Relaxed structures: Cmcm ZrSi2(010) on R-3m Bi2Te3(0001)

6 cells of ZrSi2(010) on 5 of Bi2Te3(0001), with [100] along [10-10]; the film is strained by +3.3% and −0.1% in the plane and −1.2% along its normal. The learned potential PET-MAD placed the film on the substrate, for up to three pairs of terminations. DFT then relaxed up to 6 Å on each side of the interface, with the rest of the substrate held and the rest of the film rigid, and the same atoms of each slab alone.

The interface (30 Bi, 48 Si, 45 Te and 24 Zr atoms), relaxed in r2SCAN+rVV10:
147
Lattice="0 7.6092 0 -10.983 -3.8046 0 0 0 57.6" pbc="T T F"
Te -10.976 -3.8 6.956
Te -8.779 0.005 6.956
Te -4.386 0.005 6.956
Te -6.583 3.81 6.956
Te -2.189 3.81 6.956
Bi -8.78 -2.531 8.663
Bi -10.976 1.273 8.663
Bi -6.583 1.273 8.663
Bi -2.19 1.273 8.663
Bi -4.386 5.078 8.663
Te -10.979 -1.264 10.727
Te -6.586 -1.264 10.727
Te -8.783 2.54 10.727
Te -4.39 2.54 10.727
Te -2.193 6.345 10.727
Bi -8.786 0 12.763
Bi -4.393 0 12.763
Bi 0 0 12.763
Bi -6.59 3.805 12.763
Bi -2.197 3.805 12.763
Te -8.786 -2.536 14.482
Te -6.59 1.268 14.482
Te -2.197 1.268 14.482
Te -4.393 5.073 14.482
Te 0 5.073 14.482
Te -6.59 -1.268 17.495
Te -8.786 2.536 17.495
Te -4.393 2.536 17.495
Te 0 2.536 17.495
Te -2.197 6.341 17.495
Bi -8.786 0 19.214
Bi -4.393 0 19.214
Bi 0 0 19.214
Bi -6.59 3.805 19.214
Bi -2.197 3.805 19.214
Te -8.786 -2.536 21.252
Te -6.59 1.268 21.252
Te -2.197 1.268 21.252
Te -4.393 5.073 21.252
Te 0 5.073 21.252
Bi -6.59 -1.268 23.29
Bi -8.786 2.536 23.29
Bi -4.393 2.536 23.29
Bi 0 2.536 23.29
Bi -2.197 6.341 23.29
Te -8.786 0 25.009
Te -4.393 0 25.009
Te 0 0 25.009
Te -6.59 3.805 25.009
Te -2.197 3.805 25.009
Te -8.786 -2.536 28.022
Te -6.59 1.268 28.022
Te -2.197 1.268 28.022
Te -4.393 5.073 28.022
Te 0 5.073 28.022
Bi -6.59 -1.268 29.741
Bi -8.786 2.536 29.741
Bi -4.393 2.536 29.741
Bi 0 2.536 29.741
Bi -2.197 6.341 29.741
Te -8.77 -0.011 31.749
Te -4.319 0.021 31.846
Te -2.264 3.82 31.837
Te -10.959 3.808 31.85
Te -6.629 3.813 31.863
Bi -8.805 -2.641 33.776
Bi -6.585 1.162 33.804
Bi -2.143 1.174 33.792
Bi -4.467 4.986 33.818
Bi -0.009 4.956 33.795
Te -8.809 2.478 35.479
Te -2.211 6.28 35.516
Te -4.41 2.5 35.554
Te -10.947 -1.191 35.745
Te -6.775 -1.186 35.742
Zr -8.915 -1.227 38.16
Zr -1.604 2.58 38.238
Zr -5.251 -1.233 38.266
Zr -8.915 2.573 38.338
Zr -5.25 2.579 38.318
Zr -1.603 6.379 38.324
Si -10.75 -3.132 38.766
Si -10.748 0.676 38.77
Si -7.086 0.677 38.771
Si -3.427 0.672 38.77
Si -7.088 4.476 38.786
Si -3.425 4.479 38.798
Si -8.917 0.662 40.386
Si -5.257 0.671 40.398
Si -1.595 0.689 40.394
Si -8.923 4.499 40.388
Si -5.262 4.487 40.41
Si -1.59 4.473 40.402
Zr -10.743 -1.224 41.23
Zr -7.094 -1.224 41.232
Zr -10.749 2.581 41.236
Zr -7.091 2.581 41.237
Zr -3.424 2.583 41.238
Zr -3.427 6.386 41.239
Si -10.749 -3.125 43.339
Si -10.749 0.679 43.339
Si -7.088 0.679 43.339
Si -3.427 0.679 43.339
Si -7.088 4.484 43.339
Si -3.427 4.484 43.339
Si -8.918 -1.223 43.356
Si -5.257 -1.223 43.356
Si -8.918 2.581 43.356
Si -5.257 2.581 43.356
Si -1.596 2.581 43.356
Si -1.596 6.386 43.356
Zr -8.919 0.678 45.47
Zr -5.258 0.678 45.47
Zr -1.597 0.678 45.47
Zr -8.919 4.483 45.47
Zr -5.258 4.483 45.47
Zr -1.597 4.483 45.47
Si -10.749 -1.224 46.232
Si -7.088 -1.224 46.232
Si -10.749 2.58 46.232
Si -7.088 2.58 46.232
Si -3.427 2.58 46.232
Si -3.427 6.385 46.232
Si -8.919 -1.226 47.803
Si -5.258 -1.226 47.803
Si -8.919 2.579 47.803
Si -5.258 2.578 47.803
Si -1.598 2.579 47.803
Si -1.598 6.383 47.803
Zr -10.75 -3.13 48.498
Zr -10.75 0.675 48.498
Zr -7.09 0.675 48.498
Zr -3.429 0.675 48.498
Zr -7.09 4.48 48.498
Zr -3.429 4.48 48.498
Si -10.747 -1.222 50.644
Si -7.086 -1.222 50.644
Si -10.747 2.583 50.644
Si -7.086 2.583 50.644
Si -3.425 2.583 50.644
Si -3.425 6.387 50.644
Si -8.924 0.673 50.658
Si -5.263 0.673 50.658
Si -1.601 0.673 50.658
Si -8.924 4.478 50.658
Si -5.263 4.478 50.658
Si -1.601 4.478 50.658

The strained slab of Cmcm ZrSi2(010) alone (48 Si and 24 Zr atoms), relaxed in r2SCAN+rVV10:
72
Lattice="0 7.6092 0 -10.983 -3.8046 0 0 0 25.6" pbc="T T F"
Si -3.436 0.702 6.029
Si -7.086 4.506 6.138
Si -10.765 0.702 6.156
Zr -8.924 -1.202 6.602
Zr -5.256 -1.191 6.596
Zr -8.924 2.606 6.607
Zr -5.256 2.594 6.591
Zr -1.614 2.592 6.598
Zr -1.614 6.42 6.593
Si -10.758 -3.103 7.235
Si -7.094 0.702 7.235
Si -3.435 4.506 7.233
Si -9.075 0.701 8.587
Si -5.111 0.703 8.587
Si -1.758 0.701 8.589
Si -8.777 4.508 8.59
Si -5.416 4.506 8.579
Si -1.455 4.508 8.58
Zr -10.758 -1.291 9.526
Zr -7.095 -1.109 9.526
Zr -7.094 2.514 9.525
Zr -10.759 2.695 9.526
Zr -3.436 2.697 9.527
Zr -3.435 6.316 9.527
Si -10.757 -3.102 11.623
Si -8.926 -1.2 11.64
Si -5.265 -1.2 11.64
Si -10.757 0.702 11.623
Si -7.096 0.702 11.623
Si -3.435 0.702 11.623
Si -8.926 2.604 11.64
Si -5.265 2.604 11.64
Si -1.604 2.604 11.64
Si -7.096 4.507 11.623
Si -3.435 4.507 11.623
Si -1.604 6.409 11.64
Zr -8.927 0.702 13.754
Zr -5.266 0.702 13.754
Zr -1.605 0.702 13.754
Zr -8.927 4.506 13.754
Zr -5.266 4.506 13.754
Zr -1.605 4.506 13.754
Si -10.757 -1.201 14.517
Si -7.096 -1.201 14.517
Si -10.757 2.604 14.517
Si -7.096 2.604 14.517
Si -3.435 2.604 14.517
Si -3.435 6.408 14.517
Si -8.928 -1.203 16.087
Si -5.267 -1.203 16.087
Si -8.928 2.602 16.087
Si -5.267 2.602 16.087
Si -1.606 2.602 16.087
Si -1.606 6.406 16.087
Zr -10.759 -3.107 16.782
Zr -10.759 0.698 16.782
Zr -7.098 0.698 16.782
Zr -3.437 0.698 16.782
Zr -7.098 4.503 16.782
Zr -3.437 4.503 16.782
Si -10.755 -1.199 18.928
Si -7.094 -1.199 18.928
Si -8.932 0.696 18.943
Si -5.271 0.697 18.943
Si -1.61 0.696 18.943
Si -10.755 2.606 18.928
Si -7.094 2.606 18.928
Si -3.433 2.606 18.928
Si -8.932 4.501 18.943
Si -5.271 4.501 18.943
Si -1.61 4.501 18.943
Si -3.433 6.41 18.928

The interface (30 Bi, 48 Si, 45 Te and 24 Zr atoms), relaxed in r2SCAN+rVV10:
147
Lattice="0 7.6092 0 -10.983 -3.8046 0 0 0 57.6" pbc="T T F"
Te -10.976 -3.8 6.98
Te -8.779 0.005 6.98
Te -4.386 0.005 6.98
Te -6.583 3.81 6.98
Te -2.189 3.81 6.98
Bi -8.78 -2.531 8.687
Bi -10.976 1.273 8.687
Bi -6.583 1.273 8.687
Bi -2.19 1.273 8.687
Bi -4.386 5.078 8.687
Te -10.979 -1.264 10.751
Te -6.586 -1.264 10.751
Te -8.783 2.54 10.751
Te -4.39 2.54 10.751
Te -2.193 6.345 10.751
Bi -8.786 0 12.788
Bi -4.393 0 12.788
Bi 0 0 12.788
Bi -6.59 3.805 12.788
Bi -2.197 3.805 12.788
Te -8.786 -2.536 14.507
Te -6.59 1.268 14.507
Te -2.197 1.268 14.507
Te -4.393 5.073 14.507
Te 0 5.073 14.507
Te -6.59 -1.268 17.519
Te -8.786 2.536 17.519
Te -4.393 2.536 17.519
Te 0 2.536 17.519
Te -2.197 6.341 17.519
Bi -8.786 0 19.238
Bi -4.393 0 19.238
Bi 0 0 19.238
Bi -6.59 3.805 19.238
Bi -2.197 3.805 19.238
Te -8.786 -2.536 21.276
Te -6.59 1.268 21.276
Te -2.197 1.268 21.276
Te -4.393 5.073 21.276
Te 0 5.073 21.276
Bi -6.59 -1.268 23.315
Bi -8.786 2.536 23.315
Bi -4.393 2.536 23.315
Bi 0 2.536 23.315
Bi -2.197 6.341 23.315
Te -8.786 0 25.034
Te -4.393 0 25.034
Te 0 0 25.034
Te -6.59 3.805 25.034
Te -2.197 3.805 25.034
Te -8.786 -2.536 28.046
Te -6.59 1.268 28.046
Te -2.197 1.268 28.046
Te -4.393 5.073 28.046
Te 0 5.073 28.046
Bi -6.59 -1.268 29.765
Bi -8.786 2.536 29.765
Bi -4.393 2.536 29.765
Bi 0 2.536 29.765
Bi -2.197 6.341 29.765
Te -8.798 0.006 31.841
Te -4.38 -0.018 31.777
Te -6.573 3.814 31.841
Te -0.003 7.598 31.777
Te -2.189 3.84 31.911
Bi -8.755 -2.549 33.821
Bi -2.191 1.198 33.841
Bi -6.61 1.258 33.813
Bi -4.328 5.072 33.821
Bi -0.056 5.073 33.822
Te -4.34 2.533 35.509
Te -0.038 2.534 35.506
Te -6.671 -1.296 35.625
Te -8.689 2.511 35.634
Te -2.192 6.399 35.938
Si -9.508 0.695 38.142
Si -2.188 0.685 38.108
Si -5.84 4.5 38.125
Si -2.181 4.499 38.125
Si -9.512 -3.111 38.166
Si -5.841 0.695 38.179
Zr -7.655 -1.21 38.594
Zr -4.003 -1.206 38.636
Zr -7.694 2.597 38.596
Zr -4.024 2.597 38.562
Zr -0.344 2.596 38.56
Zr -0.364 6.405 38.637
Si -9.516 -1.197 40.727
Si -5.859 -1.193 40.739
Si -7.676 0.702 40.699
Si -4.018 0.697 40.7
Si -0.35 0.697 40.7
Si -9.492 2.609 40.739
Si -5.832 2.604 40.728
Si -2.182 2.608 40.719
Si -7.674 4.506 40.698
Si -4.016 4.509 40.701
Si -0.352 4.509 40.7
Si -2.185 6.414 40.74
Zr -9.505 -3.098 42.856
Zr -9.505 0.706 42.856
Zr -5.844 0.706 42.856
Zr -2.183 0.706 42.856
Zr -5.844 4.511 42.856
Zr -2.183 4.511 42.856
Si -7.675 -1.196 43.619
Si -4.014 -1.196 43.619
Si -7.675 2.608 43.619
Si -4.014 2.608 43.619
Si -0.353 2.608 43.619
Si -0.353 6.413 43.619
Si -9.505 -1.196 45.168
Si -5.844 -1.196 45.168
Si -9.505 2.608 45.168
Si -5.844 2.608 45.168
Si -2.183 2.608 45.168
Si -2.183 6.413 45.168
Zr -7.675 0.706 45.932
Zr -4.014 0.706 45.932
Zr -0.353 0.706 45.932
Zr -7.675 4.511 45.932
Zr -4.014 4.511 45.932
Zr -0.353 4.511 45.932
Si -9.504 -3.096 48.091
Si -7.676 -1.195 48.062
Si -4.015 -1.195 48.062
Si -9.504 0.708 48.091
Si -5.843 0.708 48.091
Si -2.182 0.708 48.091
Si -7.676 2.609 48.062
Si -4.015 2.609 48.062
Si -0.354 2.609 48.062
Si -5.843 4.513 48.091
Si -2.182 4.513 48.091
Si -0.354 6.414 48.062
Zr -9.508 -1.198 50.18
Zr -5.847 -1.198 50.18
Zr -9.508 2.607 50.18
Zr -5.847 2.607 50.18
Zr -2.186 2.607 50.18
Zr -2.186 6.411 50.18
Si -7.678 0.704 50.683
Si -4.017 0.704 50.683
Si -0.356 0.704 50.683
Si -7.678 4.508 50.683
Si -4.017 4.508 50.683
Si -0.356 4.508 50.683

The strained slab of Cmcm ZrSi2(010) alone (48 Si and 24 Zr atoms), relaxed in r2SCAN+rVV10:
72
Lattice="0 7.6092 0 -10.983 -3.8046 0 0 0 25.92" pbc="T T F"
Si -9.503 -3.058 6.74
Si -9.504 0.746 6.734
Si -5.841 0.747 6.74
Si -2.18 0.747 6.733
Si -5.841 4.551 6.739
Si -2.181 4.551 6.734
Zr -7.673 -1.155 7.216
Zr -4.01 -1.154 7.216
Zr -7.673 2.649 7.216
Zr -4.01 2.648 7.216
Zr -0.351 2.647 7.216
Zr -0.351 6.454 7.215
Si -9.502 -1.155 9.347
Si -5.842 -1.154 9.347
Si -7.672 0.747 9.315
Si -4.012 0.748 9.315
Si -0.349 0.747 9.314
Si -9.502 2.65 9.347
Si -5.842 2.65 9.347
Si -2.181 2.65 9.347
Si -7.671 4.552 9.315
Si -4.011 4.553 9.315
Si -0.35 4.552 9.315
Si -2.181 6.455 9.347
Zr -9.503 -3.058 11.468
Zr -9.503 0.747 11.468
Zr -5.842 0.747 11.468
Zr -2.181 0.747 11.468
Zr -5.842 4.552 11.468
Zr -2.181 4.552 11.468
Si -7.672 -1.155 12.231
Si -4.011 -1.155 12.231
Si -7.672 2.649 12.231
Si -4.011 2.649 12.231
Si -0.35 2.649 12.231
Si -0.35 6.454 12.231
Si -9.502 -1.156 13.78
Si -5.841 -1.156 13.78
Si -9.502 2.649 13.78
Si -5.841 2.649 13.78
Si -2.18 2.649 13.78
Si -2.18 6.454 13.78
Zr -7.672 0.747 14.544
Zr -4.011 0.747 14.544
Zr -0.35 0.747 14.544
Zr -7.672 4.552 14.544
Zr -4.011 4.552 14.544
Zr -0.35 4.552 14.544
Si -9.502 -3.055 16.703
Si -7.674 -1.155 16.674
Si -4.013 -1.155 16.674
Si -9.502 0.749 16.703
Si -5.841 0.749 16.703
Si -2.18 0.749 16.703
Si -7.674 2.65 16.674
Si -4.013 2.65 16.674
Si -0.352 2.65 16.674
Si -5.841 4.554 16.703
Si -2.18 4.554 16.703
Si -0.352 6.455 16.674
Zr -9.506 -1.157 18.792
Zr -5.845 -1.157 18.792
Zr -9.506 2.647 18.792
Zr -5.845 2.647 18.792
Zr -2.184 2.647 18.792
Zr -2.184 6.452 18.792
Si -7.675 0.744 19.295
Si -4.014 0.744 19.295
Si -0.353 0.744 19.295
Si -7.675 4.549 19.295
Si -4.014 4.549 19.295
Si -0.353 4.549 19.295

The interface (30 Bi, 48 Si, 45 Te and 24 Zr atoms), relaxed in r2SCAN+rVV10:
147
Lattice="0 7.6092 0 -10.983 -3.8046 0 0 0 57.6" pbc="T T F"
Te -10.976 -3.8 7.051
Te -8.779 0.005 7.051
Te -4.386 0.005 7.051
Te -6.583 3.81 7.051
Te -2.189 3.81 7.051
Bi -8.78 -2.531 8.758
Bi -10.976 1.273 8.758
Bi -6.583 1.273 8.758
Bi -2.19 1.273 8.758
Bi -4.386 5.078 8.758
Te -10.979 -1.264 10.822
Te -6.586 -1.264 10.822
Te -8.783 2.54 10.822
Te -4.39 2.54 10.822
Te -2.193 6.345 10.822
Bi -8.786 0 12.858
Bi -4.393 0 12.858
Bi 0 0 12.858
Bi -6.59 3.805 12.858
Bi -2.197 3.805 12.858
Te -8.786 -2.536 14.577
Te -6.59 1.268 14.577
Te -2.197 1.268 14.577
Te -4.393 5.073 14.577
Te 0 5.073 14.577
Te -6.59 -1.268 17.59
Te -8.786 2.536 17.59
Te -4.393 2.536 17.59
Te 0 2.536 17.59
Te -2.197 6.341 17.59
Bi -8.786 0 19.309
Bi -4.393 0 19.309
Bi 0 0 19.309
Bi -6.59 3.805 19.309
Bi -2.197 3.805 19.309
Te -8.786 -2.536 21.347
Te -6.59 1.268 21.347
Te -2.197 1.268 21.347
Te -4.393 5.073 21.347
Te 0 5.073 21.347
Bi -6.59 -1.268 23.386
Bi -8.786 2.536 23.386
Bi -4.393 2.536 23.386
Bi 0 2.536 23.386
Bi -2.197 6.341 23.386
Te -8.786 0 25.105
Te -4.393 0 25.105
Te 0 0 25.105
Te -6.59 3.805 25.105
Te -2.197 3.805 25.105
Te -8.786 -2.536 28.117
Te -6.59 1.268 28.117
Te -2.197 1.268 28.117
Te -4.393 5.073 28.117
Te 0 5.073 28.117
Bi -6.59 -1.268 29.836
Bi -8.786 2.536 29.836
Bi -4.393 2.536 29.836
Bi 0 2.536 29.836
Bi -2.197 6.341 29.836
Te -10.979 -3.78 31.934
Te -8.784 -0.006 31.862
Te -4.397 -0.004 31.871
Te -6.593 3.819 31.912
Te -2.195 3.802 31.867
Bi -8.78 -2.59 33.914
Bi -2.287 1.237 33.902
Bi -10.951 1.256 33.933
Bi -6.654 1.263 33.929
Bi -4.32 5.053 33.903
Te -6.553 -1.276 35.681
Te -8.795 2.489 35.721
Te -4.432 2.521 35.67
Te -0.038 2.524 35.671
Te -2.173 6.313 35.687
Si -3.512 -0.655 38.297
Si -7.131 -0.616 38.337
Si -8.908 1.009 38.302
Si -5.275 1.054 38.333
Si -3.268 3.112 38.331
Si -10.741 3.197 38.272
Si -6.995 3.223 38.29
Si -1.493 4.829 38.315
Si -8.864 -2.731 38.373
Si -10.678 -0.667 38.358
Si -1.628 1.085 38.366
Si -5.108 4.871 38.358
Zr -8.877 2.947 40.439
Zr -1.597 6.749 40.444
Zr -5.258 -0.875 40.508
Zr -5.176 2.942 40.464
Zr -1.53 2.923 40.538
Zr -8.884 -0.891 40.561
Si -10.714 -2.797 41.181
Si -10.713 1.044 41.171
Si -7.049 1.042 41.179
Si -3.392 1.024 41.193
Si -7.046 4.814 41.185
Si -3.389 4.838 41.184
Si -8.882 -2.765 42.765
Si -8.882 1.04 42.765
Si -5.221 1.04 42.765
Si -1.56 1.04 42.765
Si -5.221 4.845 42.765
Si -1.56 4.845 42.765
Zr -10.713 -0.862 43.529
Zr -7.052 -0.862 43.529
Zr -3.391 -0.862 43.529
Zr -10.713 2.943 43.529
Zr -7.052 2.943 43.529
Zr -3.391 2.943 43.529
Si -10.713 -2.764 45.643
Si -10.713 1.041 45.643
Si -7.052 1.041 45.643
Si -3.391 1.041 45.643
Si -7.052 4.846 45.643
Si -3.391 4.846 45.643
Si -8.882 -0.862 45.659
Si -5.221 -0.862 45.659
Si -8.882 2.943 45.659
Si -5.221 2.943 45.659
Si -1.56 2.943 45.659
Si -1.56 6.748 45.659
Zr -8.883 -2.767 47.749
Zr -8.883 1.038 47.749
Zr -5.223 1.038 47.749
Zr -1.562 1.038 47.749
Zr -5.223 4.842 47.749
Zr -1.562 4.842 47.749
Si -10.713 -0.864 48.626
Si -7.053 -0.864 48.626
Si -3.392 -0.864 48.626
Si -10.713 2.941 48.626
Si -7.053 2.941 48.626
Si -3.392 2.941 48.626
Si -8.884 -0.865 50.326
Si -5.223 -0.865 50.326
Si -8.884 2.939 50.326
Si -5.223 2.939 50.326
Si -1.562 2.939 50.326
Si -1.562 6.744 50.326
Zr -10.716 -2.766 50.615
Zr -10.716 1.039 50.615
Zr -7.055 1.039 50.615
Zr -3.394 1.039 50.615
Zr -7.055 4.843 50.615
Zr -3.394 4.843 50.615

The strained slab of Cmcm ZrSi2(010) alone (48 Si and 24 Zr atoms), relaxed in r2SCAN+rVV10:
72
Lattice="0 7.6092 0 -10.983 -3.8046 0 0 0 25.6" pbc="T T F"
Si -8.881 -2.753 6.64
Si -10.712 -0.852 6.616
Si -7.051 -0.852 6.616
Si -3.39 -0.852 6.616
Si -8.881 1.051 6.64
Si -5.22 1.051 6.64
Si -1.559 1.051 6.64
Si -10.712 2.952 6.616
Si -7.051 2.952 6.616
Si -3.39 2.952 6.616
Si -5.22 4.856 6.64
Si -1.559 4.856 6.64
Zr -8.881 -0.852 8.854
Zr -5.22 -0.852 8.854
Zr -8.881 2.953 8.854
Zr -5.22 2.953 8.854
Zr -1.559 2.953 8.854
Zr -1.559 6.757 8.854
Si -10.711 -2.754 9.488
Si -10.711 1.051 9.488
Si -7.051 1.051 9.488
Si -3.39 1.051 9.488
Si -7.051 4.855 9.488
Si -3.39 4.855 9.488
Si -8.881 -2.754 11.088
Si -8.881 1.05 11.088
Si -5.22 1.05 11.088
Si -1.559 1.05 11.088
Si -5.22 4.855 11.088
Si -1.559 4.855 11.088
Zr -10.711 -0.852 11.852
Zr -7.05 -0.852 11.852
Zr -3.39 -0.852 11.852
Zr -10.711 2.953 11.852
Zr -7.05 2.953 11.852
Zr -3.39 2.953 11.852
Si -10.711 -2.753 13.966
Si -8.881 -0.851 13.982
Si -5.22 -0.851 13.982
Si -10.711 1.051 13.966
Si -7.05 1.051 13.966
Si -3.389 1.051 13.966
Si -8.881 2.953 13.982
Si -5.22 2.953 13.982
Si -1.559 2.953 13.982
Si -7.05 4.856 13.966
Si -3.389 4.856 13.966
Si -1.559 6.758 13.982
Zr -8.882 -2.757 16.072
Zr -8.882 1.048 16.072
Zr -5.221 1.048 16.072
Zr -1.56 1.048 16.072
Zr -5.221 4.853 16.072
Zr -1.56 4.853 16.072
Si -10.712 -0.853 16.949
Si -7.051 -0.853 16.949
Si -3.39 -0.853 16.949
Si -10.712 2.951 16.949
Si -7.051 2.951 16.949
Si -3.39 2.951 16.949
Si -8.883 -0.855 18.649
Si -5.222 -0.855 18.649
Si -8.883 2.95 18.649
Si -5.222 2.95 18.649
Si -1.561 2.95 18.649
Si -1.561 6.754 18.649
Zr -10.715 -2.755 18.939
Zr -10.715 1.049 18.939
Zr -7.054 1.049 18.939
Zr -3.393 1.049 18.939
Zr -7.054 4.854 18.939
Zr -3.393 4.854 18.939
